Relaxed crystal structures

NaBaCrH6 (F-43m), relaxed in r2SCAN:
{"group": "F-43m", "cell": {"a": 7.804}, "sites": [["Na", "4a", 0, 0, 0], ["Ba", "4b", 0.5, 0.5, 0.5], ["Cr", "4c", 0.25, 0.25, 0.25], ["H", "24g", 0.0292, 0.25, 0.25]]}

NaGaH4 (Cmcm), relaxed in r2SCAN:
{"group": "Cmcm", "cell": {"a": 6.984, "b": 6.338, "c": 7.042}, "sites": [["Na", "4c", 0, 0.6542, 0.25], ["Ga", "4c", 0, 0.1569, 0.25], ["H", "8g", 0.1831, 0.0098, 0.25], ["H", "8f", 0, 0.3073, 0.0708]]}

NaGaH2 (Pnma), relaxed in r2SCAN:
{"group": "Pnma", "cell": {"a": 10.944, "b": 4.327, "c": 4.849}, "sites": [["Na", "4c", 0.8439, 0.25, 0.4833], ["Ga", "4c", 0.0549, 0.25, 0.0071], ["H", "4c", 0.1591, 0.25, 0.7676], ["H", "4c", 0.1473, 0.25, 0.2707]]}

NaGaH3 (P-3), relaxed in r2SCAN:
{"group": "P-3", "cell": {"a": 5.165, "c": 6.388}, "sites": [["Na", "2d", "1/3", "2/3", 0.4055], ["Ga", "2c", 0, 0, 0.1892], ["H", "6g", 0.3106, 0.0673, 0.2985]]}

NaGaH3 (P21/c), relaxed in r2SCAN:
{"group": "P2_1/n", "cell": {"a": 10.084, "b": 4.993, "c": 5.92, "beta": 107.62}, "sites": [["Na", "4e", 0.1739, 0.3626, 0.9684], ["Ga", "4e", 0.0737, 0.3644, 0.414], ["H", "4e", 0.1967, 0.5271, 0.3525], ["H", "4e", -0.005, 0.2379, 0.1597], ["H", "4e", 0.1539, 0.13, 0.5859]]}

NaFeAlH6 (F-43m), relaxed in r2SCAN:
{"group": "F-43m", "cell": {"a": 6.706}, "sites": [["Fe", "4a", 0, 0, 0], ["Al", "4b", 0.5, 0.5, 0.5], ["Na", "4c", 0.25, 0.25, 0.25], ["H", "24f", 0.2431, 0, 0]]}

KNaGa2H6 (P-31c), relaxed in r2SCAN:
{"group": "P-31c", "cell": {"a": 5.39, "c": 12.997}, "sites": [["Na", "2b", 0, 0, 0], ["K", "2d", "2/3", "1/3", 0.25], ["Ga", "4f", "1/3", "2/3", 0.1544], ["H", "12i", 0.3101, 0.3812, 0.107]]}

NaBe2H5 (P321), relaxed in r2SCAN:
{"group": "P321", "cell": {"a": 4.006, "c": 5.431}, "sites": [["Na", "1b", 0, 0, 0.5], ["Be", "2d", "1/3", "2/3", 0.0929], ["H", "2d", "1/3", "2/3", 0.3514], ["H", "3e", 0.3347, 0, 0]]}

NaAl2H7 (Imma), relaxed in r2SCAN:
{"group": "Imma", "cell": {"a": 6.54, "b": 9.072, "c": 6.796}, "sites": [["Na", "4d", 0.25, 0.25, 0.75], ["Al", "4c", 0.25, 0.25, 0.25], ["Al", "4b", 0, 0, 0.5], ["H", "4e", 0, 0.25, 0.161], ["H", "8h", 0, 0.4156, 0.7171], ["H", "16j", 0.1969, 0.3808, 0.4228]]}

NaGaH2 (Cmcm), relaxed in r2SCAN:
{"group": "Cmcm", "cell": {"a": 4.847, "b": 10.938, "c": 4.329}, "sites": [["Na", "4c", 0, 0.1564, 0.25], ["Ga", "4c", 0, 0.445, 0.25], ["H", "8g", 0.2483, 0.8464, 0.25]]}

NaZnH3 (Pbcm), relaxed in r2SCAN:
{"group": "Pbcm", "cell": {"a": 4.771, "b": 9.56, "c": 5.009}, "sites": [["Na", "4d", 0.9423, 0.3855, 0.25], ["Zn", "4d", 0.4827, 0.1483, 0.25], ["H", "4d", 0.1469, 0.1462, 0.25], ["H", "4d", 0.6566, 0.0061, 0.25], ["H", "4c", 0.6216, 0.25, 0]]}
